Relaxed structures from a DFT study of gaseous IrCp(CO)(PMe3); name: carbonyl(cyclopentadienyl)(trimethylphosphine)iridium

They can include metastable forms and fragments. An ion may have rearranged or come apart. Learned potentials proposed many of the starting structures.

The neutral form of IrCp(CO)(PMe3) (9 C, 14 H, 1 Ir, 1 O and 1 P atoms, singlet), relaxed in ωB97X-D3(BJ):
26
pbc="F F F"
Ir -0.466 1.009 0.125
C -0.223 1.619 2.329
C -1.291 2.357 1.729
C -2.342 1.438 1.37
C -1.903 0.13 1.688
C -0.576 0.24 2.245
H 0.693 2.029 2.749
H -1.336 3.44 1.626
H -3.301 1.706 0.929
H -2.464 -0.791 1.545
H 0.023 -0.591 2.619
C -0.229 1.981 -1.405
O -0.066 2.582 -2.384
C -0.101 -2.299 -0.514
P 0.628 -0.661 -0.84
C 0.801 -0.661 -2.648
C 2.349 -0.898 -0.29
H -0.166 -2.455 0.573
H 0.5 -3.105 -0.96
H -1.119 -2.324 -0.927
H -0.197 -0.622 -3.107
H 1.331 -1.562 -2.988
H 1.358 0.231 -2.966
H 2.813 -1.78 -0.759
H 2.926 0.003 -0.541
H 2.361 -1.014 0.804

The cation of IrCp(CO)(PMe3) (9 C, 14 H, 1 Ir, 1 O and 1 P atoms, charge +1, doublet), relaxed in ωB97X-D3(BJ):
26
pbc="F F F"
Ir -0.264 1.064 0.235
C -0.309 1.579 2.436
C -1.274 2.371 1.749
C -2.25 1.484 1.175
C -1.868 0.146 1.481
C -0.641 0.201 2.235
H 0.561 1.956 2.976
H -1.294 3.46 1.705
H -3.131 1.782 0.607
H -2.413 -0.754 1.2
H -0.112 -0.649 2.665
C -0.269 2.097 -1.348
O -0.311 2.724 -2.297
C -0.071 -2.306 -0.38
P 0.706 -0.733 -0.813
C 0.694 -0.695 -2.619
C 2.448 -0.919 -0.359
H -0.038 -2.46 0.707
H 0.457 -3.136 -0.875
H -1.12 -2.302 -0.71
H -0.341 -0.63 -2.984
H 1.164 -1.605 -3.021
H 1.252 0.182 -2.979
H 2.881 -1.797 -0.86
H 3.006 -0.02 -0.656
H 2.536 -1.041 0.73

The anion of IrCp(CO)(PMe3) (9 C, 14 H, 1 Ir, 1 O and 1 P atoms, charge -1, doublet), relaxed in ωB97X-D3(BJ):
26
pbc="F F F"
Ir -0.535 0.99 -0.186
C -0.144 1.568 2.246
C -1.236 2.48 2.257
C -2.415 1.774 1.941
C -2.081 0.408 1.726
C -0.67 0.26 1.961
H 0.89 1.795 2.511
H -1.153 3.562 2.387
H -3.401 2.216 1.783
H -2.783 -0.403 1.526
H -0.148 -0.685 2.125
C -0.626 1.865 -1.784
O -0.569 2.269 -2.893
C -0.048 -2.392 -0.753
P 0.65 -0.693 -0.895
C 1.111 -0.691 -2.666
C 2.303 -0.999 -0.14
H -0.275 -2.594 0.305
H 0.634 -3.172 -1.136
H -0.996 -2.425 -1.311
H 0.193 -0.658 -3.27
H 1.708 -1.577 -2.94
H 1.679 0.225 -2.883
H 2.815 -1.88 -0.566
H 2.923 -0.103 -0.29
H 2.175 -1.141 0.945
